Relaxed structures: Pnma Co2Si(100) on Pnnm OsAs2(010)

3 cells of Co2Si(100) on 5 of OsAs2(010), with [01-1] along [10-2]; the film is strained by +4.9% and +1.8% in the plane and −2.0% along its normal. The learned potential PET-MAD placed the film on the substrate, for up to three pairs of terminations. DFT then relaxed up to 6 Å on each side of the interface, with the rest of the substrate held and the rest of the film rigid, and the same atoms of each slab alone.

The interface (80 As, 60 Co, 40 Os and 30 Si atoms), relaxed in r2SCAN+rVV10:
210
Lattice="-6.0548 5.4111 0 -9.0822 -5.4111 0 0 0 50.4" pbc="T T F"
As -12.111 -0.939 7.626
As -9.084 -0.938 7.626
As -6.056 -0.939 7.626
As -3.029 -0.939 7.626
As -6.056 4.473 7.626
Os -10.599 -2.621 8.642
Os -7.572 -2.621 8.642
Os -4.545 -2.621 8.642
Os -7.572 2.79 8.642
Os -4.544 2.79 8.642
As -9.08 -4.453 9.326
As -12.108 0.958 9.326
As -9.08 0.958 9.326
As -6.053 0.958 9.326
As -3.025 0.958 9.326
As -10.594 -1.788 10.815
As -7.566 -1.788 10.815
As -4.539 -1.788 10.815
As -7.566 3.623 10.815
As -4.539 3.623 10.815
Os -9.081 -5.404 11.622
Os -12.109 0.006 11.622
Os -9.081 0.006 11.622
Os -6.054 0.007 11.622
Os -3.026 0.007 11.622
As -10.595 -3.661 12.457
As -7.567 -3.661 12.457
As -10.595 1.75 12.457
As -7.567 1.75 12.457
As -4.54 1.75 12.457
As -12.109 -0.923 13.881
As -9.082 -0.923 13.881
As -6.055 -0.923 13.881
As -3.027 -0.923 13.881
As -6.055 4.488 13.881
Os -10.596 -2.705 14.71
Os -7.569 -2.706 14.71
Os -4.541 -2.706 14.71
Os -7.568 2.706 14.71
Os -4.541 2.705 14.71
As -9.082 -4.488 15.539
As -12.109 0.923 15.539
As -9.082 0.923 15.539
As -6.055 0.923 15.539
As -3.027 0.923 15.539
As -10.596 -1.782 16.979
As -7.569 -1.782 16.979
As -4.541 -1.782 16.979
As -7.568 3.629 16.979
As -4.541 3.629 16.979
Os -12.109 0 17.808
Os -9.082 0 17.808
Os -6.055 0 17.808
Os -3.027 0 17.808
Os 0 0 17.808
As -10.596 -3.629 18.637
As -7.568 -3.629 18.637
As -10.596 1.782 18.637
As -7.568 1.782 18.637
As -4.541 1.782 18.637
As -12.109 -0.923 20.077
As -9.082 -0.923 20.077
As -6.055 -0.923 20.077
As -3.027 -0.923 20.077
As -6.055 4.488 20.077
Os -10.596 -2.705 20.906
Os -7.569 -2.706 20.906
Os -4.541 -2.706 20.906
Os -7.568 2.706 20.906
Os -4.541 2.705 20.906
As -9.082 -4.488 21.735
As -12.109 0.923 21.735
As -9.082 0.923 21.735
As -6.055 0.923 21.735
As -3.027 0.923 21.735
As -10.596 -1.782 23.176
As -7.569 -1.782 23.176
As -4.541 -1.782 23.176
As -7.568 3.629 23.176
As -4.541 3.629 23.176
Os -12.109 0 24.005
Os -9.082 0 24.005
Os -6.055 0 24.005
Os -3.027 0 24.005
Os 0 0 24.005
As -10.596 -3.629 24.833
As -7.568 -3.629 24.833
As -10.596 1.782 24.833
As -7.568 1.782 24.833
As -4.541 1.782 24.833
As -9.09 -0.957 26.245
As -12.095 -0.935 26.27
As -6.047 -0.92 26.277
As -3.031 -0.929 26.27
As -6.068 4.473 26.265
Os -10.595 -2.738 27.113
Os -7.558 -2.721 27.117
Os -4.55 -2.701 27.09
Os -7.581 2.685 27.088
Os -4.535 2.735 27.089
As -12.076 0.91 27.939
As -9.091 0.913 27.861
As -3.04 0.92 27.948
As -9.134 -4.526 27.959
As -6.022 0.949 27.965
As -7.502 -1.517 29.235
As -7.701 3.618 29.326
As -4.568 3.84 29.311
As -10.566 -1.773 29.36
As -4.541 -1.704 29.353
Os -9.131 0.006 30.089
Os -0.289 -0.082 30.196
Os -11.913 0.01 30.213
Os -5.951 0.032 30.235
Os -3.097 0.004 30.24
As -7.671 -3.781 30.646
As -4.219 2.024 30.828
As -10.601 1.849 30.967
As -7.719 1.863 31.092
As -10.573 -3.938 31.637
Co -7.737 -1.679 31.6
Co -10.238 -1.702 31.686
Co -13.604 -0.099 32.048
Co -5.83 1.72 32.216
Co -8.037 4.106 32.192
Co -9.141 0.466 32.446
Co -4.513 -0.507 32.708
Co -11.635 1.295 32.926
Co -3.593 3.015 32.91
Si -6.872 -0.072 33.05
Si -5.856 3.751 33.089
Si -7.881 -3.501 33.155
Co -0.625 0.415 33.55
Si -10.03 2.825 33.528
Si -11.112 -0.783 33.564
Si -3.044 0.924 33.666
Co -7.748 2.162 33.702
Co -8.793 -1.431 33.788
Co -6.282 -1.999 34.15
Co -13.305 -0.236 34.319
Co -5.211 1.571 34.364
Co -10.773 -2.847 34.609
Co -2.657 -1.075 34.594
Co -9.751 0.801 34.694
Co -8.336 -3.458 35.335
Co -7.295 0.12 35.301
Co -6.29 3.759 35.318
Si -4.971 -0.464 35.356
Si -12.045 1.393 35.375
Si -3.945 3.167 35.391
Si -0.963 0.471 35.829
Si -7.992 2.258 35.915
Co -4.28 -2.545 35.986
Si -9.015 -1.337 35.979
Co -11.347 -0.744 35.982
Co -3.277 1.03 36.004
Co -6.686 -1.961 36.596
Co -13.78 -0.148 36.64
Co -5.718 1.647 36.654
Co -10.301 -2.949 36.992
Co -2.2 -1.123 36.986
Co -9.269 0.682 37.018
Co -4.641 -0.515 37.64
Co -11.704 1.289 37.64
Co -3.631 3.093 37.64
Si -7.981 -3.547 37.734
Si -6.972 0.06 37.734
Si -5.963 3.667 37.734
Si -10.998 -0.837 38.23
Si -2.925 0.967 38.23
Si -9.989 2.771 38.23
Co -8.675 -1.426 38.346
Co -0.601 0.378 38.346
Co -7.665 2.181 38.346
Co -6.279 -2.023 38.982
Co -13.343 -0.22 38.982
Co -5.27 1.584 38.982
Co -10.724 -2.852 39.347
Co -2.651 -1.049 39.347
Co -9.715 0.755 39.347
Co -8.332 -3.454 39.998
Si -5.005 -0.428 40.028
Co -7.323 0.154 39.998
Si -12.069 1.376 40.028
Si -3.996 3.179 40.028
Co -6.314 3.761 39.998
Co -4.301 -2.55 40.587
Si -9.006 -1.339 40.588
Co -11.365 -0.746 40.587
Si -0.933 0.465 40.588
Co -3.292 1.058 40.587
Si -7.997 2.268 40.588
Co -6.632 -1.957 41.394
Co -13.696 -0.153 41.394
Co -5.623 1.65 41.394
Co -10.39 -2.91 41.734
Co -2.317 -1.107 41.734
Co -9.381 0.697 41.734
Co -4.618 -0.521 42.204
Co -11.682 1.282 42.204
Co -3.609 3.086 42.204
Si -8.01 -3.53 42.349
Si -7.001 0.077 42.349
Si -5.991 3.684 42.349
Co -8.702 -1.412 42.812
Si -10.922 -0.845 42.768
Co -0.629 0.392 42.812
Si -2.848 0.958 42.768
Co -7.693 2.196 42.812
Si -9.912 2.762 42.768

The strained slab of Pnma Co2Si(100) alone (60 Co and 30 Si atoms), relaxed in r2SCAN+rVV10:
90
Lattice="-6.0548 5.4111 0 -9.0822 -5.4111 0 0 0 24" pbc="T T F"
Co -6.424 -2.034 6.67
Co -13.49 -0.23 6.668
Co -5.416 1.574 6.668
Co -10.307 -2.958 6.923
Co -2.235 -1.155 6.923
Co -9.298 0.649 6.923
Si -8.048 -3.541 7.418
Si -7.039 0.067 7.418
Si -6.03 3.674 7.418
Si -10.964 -0.864 7.689
Co -4.681 -0.526 7.692
Si -2.891 0.94 7.689
Co -11.745 1.277 7.692
Si -9.956 2.744 7.688
Co -3.671 3.081 7.692
Co -8.646 -1.441 8.141
Co -0.574 0.363 8.142
Co -7.638 2.167 8.142
Co -6.265 -2.033 8.864
Co -13.33 -0.229 8.863
Co -5.257 1.575 8.863
Co -10.741 -2.867 9.143
Co -2.668 -1.063 9.143
Co -9.732 0.741 9.143
Co -8.312 -3.477 9.782
Co -7.302 0.131 9.782
Co -6.294 3.738 9.782
Si -4.974 -0.445 9.945
Si -12.038 1.358 9.945
Si -3.965 3.162 9.945
Si -9.014 -1.351 10.366
Si -0.941 0.452 10.367
Si -8.005 2.256 10.367
Co -11.32 -0.772 10.483
Co -3.247 1.032 10.483
Co -10.311 2.835 10.483
Co -6.724 -1.962 11.152
Co -13.787 -0.158 11.152
Co -5.714 1.646 11.152
Co -10.262 -2.95 11.498
Co -2.189 -1.147 11.498
Co -9.253 0.657 11.498
Co -4.632 -0.526 12.147
Co -11.695 1.277 12.147
Co -3.622 3.081 12.147
Si -7.972 -3.559 12.242
Si -6.963 0.048 12.242
Si -5.954 3.656 12.242
Si -10.989 -0.849 12.738
Si -2.916 0.955 12.738
Si -9.98 2.759 12.738
Co -8.666 -1.438 12.853
Co -0.593 0.366 12.853
Co -7.656 2.17 12.853
Co -6.27 -2.035 13.489
Co -13.334 -0.231 13.489
Co -5.261 1.572 13.489
Co -10.715 -2.864 13.855
Co -2.642 -1.06 13.855
Co -9.706 0.743 13.855
Co -8.323 -3.466 14.505
Si -4.996 -0.44 14.536
Co -7.314 0.142 14.505
Si -12.06 1.364 14.536
Si -3.987 3.168 14.536
Co -6.305 3.749 14.505
Si -8.997 -1.351 15.095
Co -11.356 -0.758 15.095
Si -0.924 0.453 15.095
Co -3.283 1.046 15.095
Si -7.988 2.257 15.095
Co -10.347 2.849 15.095
Co -6.623 -1.969 15.901
Co -13.687 -0.165 15.901
Co -5.614 1.639 15.901
Co -10.382 -2.922 16.242
Co -2.309 -1.119 16.242
Co -9.373 0.685 16.242
Co -4.609 -0.533 16.711
Co -11.673 1.27 16.711
Co -3.6 3.074 16.711
Si -8.001 -3.542 16.857
Si -6.992 0.065 16.857
Si -5.983 3.673 16.857
Co -8.693 -1.424 17.32
Si -10.913 -0.857 17.276
Co -0.62 0.38 17.32
Si -2.84 0.946 17.276
Co -7.684 2.184 17.32
Si -9.903 2.75 17.276

The interface (80 As, 60 Co, 40 Os and 30 Si atoms), relaxed in r2SCAN+rVV10:
210
Lattice="-6.0548 5.4111 0 -9.0822 -5.4111 0 0 0 50.4" pbc="T T F"
As -12.111 -0.939 7.498
As -9.084 -0.938 7.498
As -6.056 -0.939 7.498
As -3.029 -0.939 7.498
As -6.056 4.473 7.498
Os -10.599 -2.621 8.514
Os -7.572 -2.621 8.514
Os -4.545 -2.621 8.514
Os -7.572 2.79 8.514
Os -4.544 2.79 8.514
As -9.08 -4.453 9.198
As -12.108 0.958 9.198
As -9.08 0.958 9.198
As -6.053 0.958 9.198
As -3.025 0.958 9.198
As -10.594 -1.788 10.687
As -7.566 -1.788 10.687
As -4.539 -1.788 10.687
As -7.566 3.623 10.687
As -4.539 3.623 10.687
Os -9.081 -5.404 11.494
Os -12.109 0.006 11.494
Os -9.081 0.006 11.494
Os -6.054 0.007 11.494
Os -3.026 0.007 11.494
As -10.595 -3.661 12.33
As -7.567 -3.661 12.33
As -10.595 1.75 12.33
As -7.567 1.75 12.33
As -4.54 1.75 12.33
As -12.109 -0.923 13.753
As -9.082 -0.923 13.753
As -6.055 -0.923 13.753
As -3.027 -0.923 13.753
As -6.055 4.488 13.753
Os -10.596 -2.705 14.582
Os -7.569 -2.706 14.582
Os -4.541 -2.706 14.582
Os -7.568 2.706 14.582
Os -4.541 2.705 14.582
As -9.082 -4.488 15.411
As -12.109 0.923 15.411
As -9.082 0.923 15.411
As -6.055 0.923 15.411
As -3.027 0.923 15.411
As -10.596 -1.782 16.851
As -7.569 -1.782 16.851
As -4.541 -1.782 16.851
As -7.568 3.629 16.851
As -4.541 3.629 16.851
Os -12.109 0 17.68
Os -9.082 0 17.68
Os -6.055 0 17.68
Os -3.027 0 17.68
Os 0 0 17.68
As -10.596 -3.629 18.509
As -7.568 -3.629 18.509
As -10.596 1.782 18.509
As -7.568 1.782 18.509
As -4.541 1.782 18.509
As -12.109 -0.923 19.95
As -9.082 -0.923 19.95
As -6.055 -0.923 19.95
As -3.027 -0.923 19.95
As -6.055 4.488 19.95
Os -10.596 -2.705 20.778
Os -7.569 -2.706 20.778
Os -4.541 -2.706 20.778
Os -7.568 2.706 20.778
Os -4.541 2.705 20.778
As -9.082 -4.488 21.607
As -12.109 0.923 21.607
As -9.082 0.923 21.607
As -6.055 0.923 21.607
As -3.027 0.923 21.607
As -10.596 -1.782 23.048
As -7.569 -1.782 23.048
As -4.541 -1.782 23.048
As -7.568 3.629 23.048
As -4.541 3.629 23.048
Os -12.109 0 23.877
Os -9.082 0 23.877
Os -6.055 0 23.877
Os -3.027 0 23.877
Os 0 0 23.877
As -10.596 -3.629 24.706
As -7.568 -3.629 24.706
As -10.596 1.782 24.706
As -7.568 1.782 24.706
As -4.541 1.782 24.706
As -12.113 -0.912 26.147
As -9.112 -0.933 26.121
As -6.053 -0.914 26.141
As -3.004 -0.95 26.145
As -6.052 4.467 26.144
Os -4.543 -2.696 26.939
Os -10.627 -2.722 26.962
Os -7.584 -2.661 26.959
Os -7.545 2.663 27.016
Os -4.522 2.712 26.973
As -9.073 -4.483 27.805
As -9.133 0.912 27.778
As -6.003 0.897 27.849
As -3.014 0.886 27.822
As -12.146 0.987 27.819
As -4.481 -1.756 29.146
As -10.741 -1.714 29.155
As -7.661 -1.52 29.201
As -4.46 3.763 29.192
As -7.491 3.675 29.265
Os -15.109 0.002 30.027
Os -9.454 0.041 30.007
Os -5.844 -0.084 30.129
Os -2.949 -0.062 30.156
Os -12.166 0.211 30.163
As -10.626 -3.566 30.665
As -4.481 1.811 30.679
As -7.605 -3.366 30.785
As -7.607 1.369 30.886
As -10.535 1.98 30.875
Co -7.242 3.426 31.632
Co -8.05 -0.682 31.85
Co -9.178 -4.031 32.235
Co -3.752 -1.863 32.434
Co -10.68 -0.032 32.447
Si -5.872 -1.101 32.538
Co -2.91 1.773 32.472
Si -12.988 0.385 32.594
Si -5.22 2.64 32.757
Si -2.143 -0.294 32.958
Co -7.549 -2.576 33.15
Si -10.168 -2.113 33.128
Co -6.841 1.033 33.214
Si -9.192 1.512 33.268
Co -5.873 4.67 33.304
Co -12.472 -1.508 33.754
Co -4.469 0.32 33.785
Co -11.455 2.13 33.785
Co -8.842 -0.556 34.16
Co -7.88 3.161 34.153
Co -10.098 -4.133 34.299
Co -6.422 -1.042 34.815
Co -13.529 0.738 34.805
Si -4.113 -1.685 34.867
Si -11.191 0.117 34.875
Si -3.191 1.917 34.937
Co -5.5 2.537 34.917
Si -8.162 -2.566 35.391
Co -10.506 -1.995 35.527
Si -7.192 1.044 35.452
Co -9.494 1.608 35.541
Si -6.183 4.68 35.498
Co -2.483 -0.226 35.558
Co -5.879 -3.175 36.121
Co -12.937 -1.375 36.125
Co -4.861 0.433 36.14
Co -8.426 -0.567 36.545
Co -9.415 -4.132 36.565
Co -7.446 3.062 36.553
Co -10.869 0.057 37.143
Co -3.82 -1.76 37.153
Co -2.786 1.856 37.17
Si -6.126 -1.169 37.259
Si -13.19 0.634 37.259
Si -5.117 2.438 37.259
Si -10.162 -2.071 37.781
Si -2.089 -0.268 37.781
Si -9.153 1.536 37.781
Co -7.83 -2.647 37.877
Co -6.821 0.96 37.877
Co -5.812 4.567 37.877
Co -12.486 -1.449 38.476
Co -4.413 0.355 38.476
Co -11.477 2.158 38.476
Co -9.878 -4.085 38.9
Co -8.869 -0.477 38.9
Co -7.86 3.13 38.9
Si -4.143 -1.659 39.54
Co -6.469 -1.085 39.537
Si -11.207 0.144 39.54
Co -13.533 0.719 39.537
Si -3.134 1.948 39.54
Co -5.46 2.523 39.537
Si -8.231 -2.561 40.096
Co -10.541 -1.972 40.147
Co -2.468 -0.168 40.147
Si -7.222 1.046 40.096
Co -9.532 1.636 40.147
Si -6.213 4.654 40.096
Co -5.879 -3.176 40.797
Co -12.943 -1.372 40.797
Co -4.87 0.431 40.797
Co -9.574 -4.14 41.323
Co -8.564 -0.533 41.323
Co -7.555 3.075 41.323
Co -3.833 -1.745 41.756
Co -10.897 0.059 41.756
Co -2.824 1.863 41.756
Si -6.092 -1.175 42.134
Si -13.156 0.629 42.134
Si -5.082 2.432 42.134
Co -7.836 -2.652 42.321
Co -6.827 0.956 42.321
Co -5.818 4.563 42.321
Si -10.165 -2.067 42.407
Si -2.092 -0.263 42.407
Si -9.156 1.54 42.407
Co -12.438 -1.484 42.954
Co -4.365 0.32 42.954
Co -11.429 2.123 42.954

The strained slab of Pnma Co2Si(100) alone (60 Co and 30 Si atoms), relaxed in r2SCAN+rVV10:
90
Lattice="-6.0548 5.4111 0 -9.0822 -5.4111 0 0 0 24" pbc="T T F"
Co -9.371 -4.174 6.562
Co -8.362 -0.566 6.562
Co -7.353 3.041 6.562
Si -6.102 -1.145 7.114
Si -13.166 0.659 7.114
Si -5.092 2.462 7.114
Co -3.771 -1.738 7.168
Co -10.834 0.066 7.168
Co -2.761 1.869 7.168
Si -10.153 -2.054 7.414
Si -2.081 -0.25 7.414
Si -9.144 1.554 7.414
Co -7.879 -2.617 7.771
Co -6.87 0.991 7.771
Co -5.861 4.598 7.771
Co -5.576 -3.206 8.205
Co -12.64 -1.403 8.205
Co -4.567 0.401 8.205
Co -9.902 -4.057 8.722
Co -8.893 -0.45 8.722
Co -7.884 3.157 8.722
Si -4.194 -1.637 9.388
Co -6.515 -1.048 9.371
Si -11.258 0.167 9.388
Co -13.579 0.756 9.371
Si -3.184 1.97 9.388
Co -5.506 2.56 9.371
Si -8.209 -2.535 9.97
Co -10.525 -1.96 9.977
Co -2.452 -0.156 9.977
Si -7.199 1.072 9.97
Co -9.516 1.647 9.977
Si -6.19 4.68 9.97
Co -5.869 -3.156 10.596
Co -12.933 -1.352 10.596
Co -4.86 0.451 10.596
Co -9.463 -4.131 11.058
Co -8.453 -0.523 11.058
Co -7.444 3.084 11.058
Co -3.813 -1.724 11.634
Co -10.877 0.08 11.634
Co -2.804 1.884 11.634
Si -6.137 -1.143 11.741
Si -13.201 0.661 11.741
Si -5.128 2.465 11.741
Si -10.173 -2.044 12.262
Si -2.1 -0.24 12.262
Si -9.164 1.563 12.262
Co -7.841 -2.62 12.358
Co -6.832 0.987 12.358
Co -5.823 4.594 12.358
Co -5.433 -3.226 12.957
Co -12.497 -1.422 12.957
Co -4.424 0.382 12.957
Co -9.889 -4.058 13.381
Co -8.88 -0.451 13.381
Co -7.871 3.157 13.381
Si -4.154 -1.632 14.021
Co -6.48 -1.058 14.018
Si -11.218 0.171 14.021
Co -13.544 0.746 14.018
Si -3.145 1.975 14.021
Co -5.471 2.55 14.018
Si -8.242 -2.534 14.577
Co -10.552 -1.945 14.628
Co -2.479 -0.141 14.628
Si -7.233 1.073 14.577
Co -9.543 1.663 14.628
Si -6.224 4.681 14.577
Co -5.89 -3.149 15.278
Co -12.954 -1.345 15.278
Co -4.881 0.459 15.278
Co -9.585 -4.113 15.804
Co -8.575 -0.506 15.804
Co -7.566 3.102 15.804
Co -3.844 -1.718 16.237
Co -10.908 0.086 16.237
Co -2.835 1.889 16.237
Si -6.103 -1.148 16.615
Si -13.167 0.656 16.615
Si -5.094 2.459 16.615
Co -7.847 -2.625 16.802
Co -6.838 0.982 16.802
Co -5.829 4.59 16.802
Si -10.176 -2.04 16.888
Si -2.103 -0.236 16.888
Si -9.167 1.567 16.888
Co -12.449 -1.457 17.436
Co -4.376 0.346 17.436
Co -11.44 2.15 17.436

The interface (80 As, 60 Co, 40 Os and 30 Si atoms), relaxed in r2SCAN+rVV10:
210
Lattice="-6.0548 5.4111 0 -9.0822 -5.4111 0 0 0 50.4" pbc="T T F"
As -12.111 -0.939 7.463
As -9.084 -0.938 7.463
As -6.056 -0.939 7.463
As -3.029 -0.939 7.463
As -6.056 4.473 7.463
Os -10.599 -2.621 8.479
Os -7.572 -2.621 8.479
Os -4.545 -2.621 8.479
Os -7.572 2.79 8.479
Os -4.544 2.79 8.479
As -9.08 -4.453 9.163
As -12.108 0.958 9.163
As -9.08 0.958 9.163
As -6.053 0.958 9.163
As -3.025 0.958 9.163
As -10.594 -1.788 10.652
As -7.566 -1.788 10.652
As -4.539 -1.788 10.652
As -7.566 3.623 10.652
As -4.539 3.623 10.652
Os -9.081 -5.404 11.459
Os -12.109 0.006 11.459
Os -9.081 0.006 11.459
Os -6.054 0.007 11.459
Os -3.026 0.007 11.459
As -10.595 -3.661 12.295
As -7.567 -3.661 12.295
As -10.595 1.75 12.295
As -7.567 1.75 12.295
As -4.54 1.75 12.295
As -12.109 -0.923 13.718
As -9.082 -0.923 13.718
As -6.055 -0.923 13.718
As -3.027 -0.923 13.718
As -6.055 4.488 13.718
Os -10.596 -2.705 14.547
Os -7.569 -2.706 14.547
Os -4.541 -2.706 14.547
Os -7.568 2.706 14.547
Os -4.541 2.705 14.547
As -9.082 -4.488 15.376
As -12.109 0.923 15.376
As -9.082 0.923 15.376
As -6.055 0.923 15.376
As -3.027 0.923 15.376
As -10.596 -1.782 16.816
As -7.569 -1.782 16.816
As -4.541 -1.782 16.816
As -7.568 3.629 16.816
As -4.541 3.629 16.816
Os -12.109 0 17.645
Os -9.082 0 17.645
Os -6.055 0 17.645
Os -3.027 0 17.645
Os 0 0 17.645
As -10.596 -3.629 18.474
As -7.568 -3.629 18.474
As -10.596 1.782 18.474
As -7.568 1.782 18.474
As -4.541 1.782 18.474
As -12.109 -0.923 19.915
As -9.082 -0.923 19.915
As -6.055 -0.923 19.915
As -3.027 -0.923 19.915
As -6.055 4.488 19.915
Os -10.596 -2.705 20.743
Os -7.569 -2.706 20.743
Os -4.541 -2.706 20.743
Os -7.568 2.706 20.743
Os -4.541 2.705 20.743
As -9.082 -4.488 21.572
As -12.109 0.923 21.572
As -9.082 0.923 21.572
As -6.055 0.923 21.572
As -3.027 0.923 21.572
As -10.596 -1.782 23.013
As -7.569 -1.782 23.013
As -4.541 -1.782 23.013
As -7.568 3.629 23.013
As -4.541 3.629 23.013
Os -12.109 0 23.842
Os -9.082 0 23.842
Os -6.055 0 23.842
Os -3.027 0 23.842
Os 0 0 23.842
As -10.596 -3.629 24.671
As -7.568 -3.629 24.671
As -10.596 1.782 24.671
As -7.568 1.782 24.671
As -4.541 1.782 24.671
As -12.1 -0.938 26.122
As -9.103 -0.93 26.093
As -6.071 -0.936 26.075
As -3.022 -0.905 26.132
As -6.03 4.456 26.102
Os -7.595 -2.711 26.902
Os -4.551 -2.641 26.929
Os -7.571 2.713 26.911
Os -10.593 -2.727 26.964
Os -4.514 2.659 26.969
As -6.088 0.894 27.714
As -9.138 0.956 27.732
As -9.058 -4.544 27.792
As -12.101 0.965 27.769
As -2.941 0.914 27.878
As -7.704 -1.693 29.057
As -7.557 3.727 29.114
As -10.599 -1.685 29.195
As -4.472 3.646 29.202
As -4.5 -1.534 29.268
Os -9.185 0.1 29.945
Os -6.371 -0.016 29.977
Os -5.957 5.267 30.05
Os -12.107 0.123 30.058
Os -2.661 0.071 30.283
As -7.757 -3.567 30.473
As -4.578 1.46 30.588
As -7.599 1.865 30.684
As -10.603 1.946 30.769
As -10.947 -3.071 31.26
Co -7.058 3.577 32.089
Si -5.652 -0.732 32.237
Co -7.855 0.021 32.24
Co -8.936 -3.681 32.285
Si -12.501 0.946 32.388
Si -4.887 3.066 32.39
Co -11.962 -1.259 32.611
Si -9.412 -1.496 32.711
Si -1.53 0.207 32.714
Co -3.946 0.823 32.772
Co -4.896 -2.796 32.908
Si -8.624 2.071 32.965
Co -7.212 -2.198 33.43
Co -14.304 -0.371 33.411
Co -6.244 1.469 33.507
Co -10.867 -3.179 33.776
Co -2.873 -1.295 33.799
Co -9.892 0.408 33.803
Co -5.26 -0.76 34.483
Co -4.23 2.833 34.516
Si -6.578 3.476 34.53
Si -8.539 -3.768 34.594
Si -7.568 -0.177 34.563
Co -12.282 1.05 34.565
Si -11.585 -1.1 34.954
Si -3.513 0.736 35.04
Co -9.266 -1.654 35.148
Co -1.179 0.164 35.14
Si -10.567 2.536 35.126
Co -8.237 1.967 35.192
Co -6.844 -2.257 35.803
Co -13.904 -0.464 35.79
Co -5.82 1.331 35.819
Co -11.347 -3.074 36.149
Co -3.267 -1.258 36.168
Co -10.353 0.493 36.165
Co -8.913 -3.687 36.816
Co -7.899 -0.08 36.808
Co -6.88 3.533 36.797
Si -5.574 -0.668 36.92
Si -12.658 1.134 36.94
Si -4.566 2.943 36.924
Si -9.611 -1.562 37.413
Si -1.538 0.241 37.413
Si -8.602 2.045 37.413
Co -4.878 -2.79 37.508
Co -11.942 -0.986 37.508
Co -3.869 0.817 37.508
Co -7.311 -2.177 38.143
Co -14.375 -0.373 38.143
Co -6.302 1.431 38.143
Co -10.863 -3.163 38.495
Co -2.79 -1.36 38.495
Co -9.854 0.444 38.495
Co -5.259 -0.744 39.155
Co -12.323 1.06 39.155
Co -4.25 2.864 39.155
Si -8.587 -3.771 39.255
Si -7.578 -0.164 39.255
Si -6.569 3.444 39.255
Si -11.594 -1.069 39.703
Si -3.521 0.735 39.703
Si -10.585 2.538 39.703
Co -9.27 -1.651 39.879
Co -1.196 0.153 39.879
Co -8.26 1.957 39.879
Co -6.824 -2.264 40.495
Co -13.888 -0.46 40.495
Co -5.815 1.343 40.495
Co -11.326 -3.081 40.786
Co -3.253 -1.278 40.786
Co -10.317 0.526 40.786
Co -8.911 -3.683 41.505
Co -7.902 -0.076 41.505
Co -6.892 3.532 41.505
Si -5.61 -0.649 41.941
Si -12.674 1.155 41.941
Si -4.601 2.959 41.941
Co -4.829 -2.788 41.981
Co -11.893 -0.984 41.981
Co -3.82 0.82 41.981
Si -9.531 -1.582 42.221
Si -1.458 0.222 42.221
Si -8.522 2.026 42.221
Co -7.262 -2.161 42.699
Co -14.325 -0.357 42.699
Co -6.252 1.447 42.699
Co -11.155 -3.088 42.967
Co -3.082 -1.285 42.967
Co -10.146 0.519 42.967

The strained slab of Pnma Co2Si(100) alone (60 Co and 30 Si atoms), relaxed in r2SCAN+rVV10:
90
Lattice="-6.0548 5.4111 0 -9.0822 -5.4111 0 0 0 24" pbc="T T F"
Co -8.906 -3.698 6.66
Si -5.7 -0.656 6.724
Co -7.897 -0.091 6.66
Si -12.764 1.148 6.724
Si -4.691 2.952 6.724
Co -6.888 3.517 6.66
Si -9.584 -1.581 7.118
Si -1.511 0.223 7.118
Si -8.575 2.026 7.118
Co -4.91 -2.787 7.288
Co -11.974 -0.984 7.288
Co -3.901 0.82 7.288
Co -7.21 -2.204 7.78
Co -14.274 -0.4 7.78
Co -6.201 1.403 7.78
Co -10.966 -3.156 8.104
Co -2.893 -1.352 8.104
Co -9.956 0.451 8.104
Si -8.601 -3.773 8.889
Co -5.23 -0.756 8.907
Si -7.591 -0.165 8.889
Co -12.294 1.048 8.907
Co -4.221 2.851 8.907
Si -6.582 3.442 8.889
Si -11.58 -1.077 9.45
Si -3.506 0.727 9.449
Si -10.57 2.53 9.45
Co -9.269 -1.66 9.495
Co -1.196 0.143 9.495
Co -8.26 1.947 9.495
Co -6.85 -2.263 10.145
Co -13.914 -0.46 10.145
Co -5.841 1.344 10.145
Co -11.314 -3.092 10.507
Co -3.241 -1.288 10.507
Co -10.304 0.516 10.507
Co -8.905 -3.696 11.147
Co -7.895 -0.089 11.147
Co -6.886 3.519 11.147
Si -5.585 -0.669 11.281
Si -12.649 1.134 11.281
Si -4.576 2.938 11.281
Si -9.607 -1.569 11.759
Si -1.534 0.235 11.759
Si -8.597 2.039 11.759
Co -4.874 -2.796 11.855
Co -11.938 -0.992 11.855
Co -3.865 0.811 11.855
Co -7.306 -2.183 12.49
Co -14.37 -0.379 12.49
Co -6.297 1.425 12.49
Co -10.859 -3.17 12.842
Co -2.786 -1.366 12.842
Co -9.85 0.438 12.842
Co -5.255 -0.75 13.502
Co -12.319 1.054 13.502
Co -4.246 2.857 13.502
Si -8.583 -3.777 13.602
Si -7.574 -0.17 13.602
Si -6.565 3.437 13.602
Si -11.59 -1.075 14.05
Si -3.517 0.728 14.05
Si -10.581 2.532 14.05
Co -9.265 -1.657 14.226
Co -1.192 0.147 14.226
Co -8.256 1.95 14.226
Co -6.82 -2.27 14.842
Co -13.884 -0.467 14.842
Co -5.811 1.337 14.842
Co -11.322 -3.088 15.133
Co -3.248 -1.284 15.133
Co -10.312 0.52 15.133
Co -8.907 -3.689 15.852
Co -7.897 -0.082 15.852
Co -6.888 3.526 15.852
Co -4.825 -2.794 16.328
Co -11.888 -0.99 16.328
Si -5.606 -0.655 16.288
Co -3.815 0.814 16.328
Si -12.67 1.149 16.288
Si -4.597 2.952 16.288
Si -9.527 -1.588 16.568
Si -1.454 0.216 16.568
Si -8.518 2.02 16.568
Co -7.257 -2.167 17.046
Co -14.321 -0.363 17.046
Co -6.248 1.441 17.046
Co -11.151 -3.095 17.314
Co -3.078 -1.291 17.314
Co -10.142 0.513 17.314
